Relaxed surfaces of Co3Rh2Pd4 (R-3m)

Miller indices refer to the conventional cell with roughly a = 2.7 Å, c = 57.7 Å. A slab's termination, or an adsorbate's site, needn't be the most stable one. Unless it was free, the lattice is the bulk crystal's, which may come from another functional.

A (0001) slab (3 Co, 4 Pd and 2 Rh atoms, net moment 9 μB), relaxed in r2SCAN:
9
Lattice="2.6951 0 0 -1.3475 2.334 0 0 0 31.3675" pbc="T T F"
Pd 0 0 7.178
Pd 1.348 0.778 9.524
Co 0 1.556 11.58
Rh 1.348 0.778 13.608
Co 0 1.556 15.684
Rh 0 0 17.759
Co 0 1.556 19.788
Pd 0 0 21.843
Pd 1.348 0.778 24.19

A (0001) slab with O added as an adsorbate (21 Co, 1 O, 28 Pd and 14 Rh atoms, net moment 62.4 μB), relaxed in r2SCAN with the first 35 atoms held:
64
Lattice="-1.3475 7.0019 0 -6.7376 2.334 0 0 0 31.3675" pbc="T T F"
Pd 0 0 5.928
Pd -4.043 2.334 5.928
Pd -1.348 2.334 5.928
Pd -5.39 4.668 5.928
Pd -2.695 4.668 5.928
Pd -6.738 7.002 5.928
Pd -4.043 7.002 5.928
Pd -1.348 0.778 8.274
Pd -5.39 3.112 8.274
Pd -2.695 3.112 8.274
Pd -6.738 5.446 8.274
Pd -4.043 5.446 8.274
Pd -1.348 5.446 8.274
Pd -5.39 7.78 8.274
Co -2.695 1.556 10.33
Co -6.738 3.89 10.33
Co -4.043 3.89 10.33
Co -1.348 3.89 10.33
Co -5.39 6.224 10.33
Co -2.695 6.224 10.33
Co -6.738 8.558 10.33
Rh -1.348 0.778 12.358
Rh -5.39 3.112 12.358
Rh -2.695 3.112 12.358
Rh -6.738 5.446 12.358
Rh -4.043 5.446 12.358
Rh -1.348 5.446 12.358
Rh -5.39 7.78 12.358
Co -2.695 1.556 14.434
Co -6.738 3.89 14.434
Co -4.043 3.89 14.434
Co -1.348 3.89 14.434
Co -5.39 6.224 14.434
Co -2.695 6.224 14.434
Co -6.738 8.558 14.434
Rh 0 0.001 16.506
Rh -4.042 2.334 16.506
Rh -1.347 2.333 16.506
Rh -5.391 4.667 16.506
Rh -2.695 4.668 16.51
Rh -6.738 7.003 16.506
Rh -4.043 7.001 16.506
Co -2.692 1.553 18.533
Co -6.738 3.89 18.541
Co -4.048 3.885 18.535
Co -1.341 3.888 18.535
Co -5.394 6.223 18.533
Co -2.696 6.231 18.535
Co -6.736 8.562 18.533
Pd -4.046 2.333 20.604
Pd -1.35 2.335 20.602
Pd -5.388 4.669 20.602
Pd -2.695 4.668 20.578
Pd -6.735 6.999 20.604
Pd -4.041 7.005 20.604
Pd -1.348 6.999 20.602
Pd -2.713 3.127 22.924
Pd -1.352 5.423 22.924
Pd -4.02 5.454 22.924
Pd -5.39 7.78 22.911
Pd -1.406 0.754 23.023
Pd -5.34 3.073 23.023
Pd -6.729 5.509 23.023
O -6.738 3.89 24.146

A (0001) slab with O added as an adsorbate (21 Co, 1 O, 28 Pd and 14 Rh atoms, net moment 62.4 μB), relaxed in r2SCAN with the first 35 atoms held:
64
Lattice="-1.3475 7.0019 0 -6.7376 2.334 0 0 0 31.3675" pbc="T T F"
Pd 0 0 5.928
Pd -4.043 2.334 5.928
Pd -1.348 2.334 5.928
Pd -5.39 4.668 5.928
Pd -2.695 4.668 5.928
Pd -6.738 7.002 5.928
Pd -4.043 7.002 5.928
Pd -1.348 0.778 8.274
Pd -5.39 3.112 8.274
Pd -2.695 3.112 8.274
Pd -6.738 5.446 8.274
Pd -4.043 5.446 8.274
Pd -1.348 5.446 8.274
Pd -5.39 7.78 8.274
Co -2.695 1.556 10.33
Co -6.738 3.89 10.33
Co -4.043 3.89 10.33
Co -1.348 3.89 10.33
Co -5.39 6.224 10.33
Co -2.695 6.224 10.33
Co -6.738 8.558 10.33
Rh -1.348 0.778 12.358
Rh -5.39 3.112 12.358
Rh -2.695 3.112 12.358
Rh -6.738 5.446 12.358
Rh -4.043 5.446 12.358
Rh -1.348 5.446 12.358
Rh -5.39 7.78 12.358
Co -2.695 1.556 14.434
Co -6.738 3.89 14.434
Co -4.043 3.89 14.434
Co -1.348 3.89 14.434
Co -5.39 6.224 14.434
Co -2.695 6.224 14.434
Co -6.738 8.558 14.434
Rh 0 0 16.507
Rh -4.042 2.333 16.507
Rh -1.347 2.335 16.507
Rh -5.391 4.667 16.506
Rh -2.696 4.668 16.507
Rh -6.738 7.003 16.506
Rh -4.041 7.002 16.506
Co -2.691 1.557 18.536
Co -6.74 3.891 18.537
Co -4.044 3.886 18.536
Co -1.35 3.893 18.536
Co -5.39 6.224 18.53
Co -2.695 6.221 18.537
Co -6.735 8.56 18.537
Pd 0 0 20.6
Pd -4.043 2.334 20.6
Pd -1.347 2.333 20.6
Pd -5.391 4.666 20.595
Pd -2.695 4.669 20.6
Pd -6.738 7.004 20.595
Pd -4.04 7.002 20.595
Pd -2.695 3.112 22.926
Pd -4.061 5.439 22.922
Pd -6.734 5.466 22.922
Pd -5.375 7.767 22.922
Pd -1.404 0.826 23.05
Pd -5.32 3.137 23.05
Pd -1.361 5.373 23.05
O 0 0 24.151
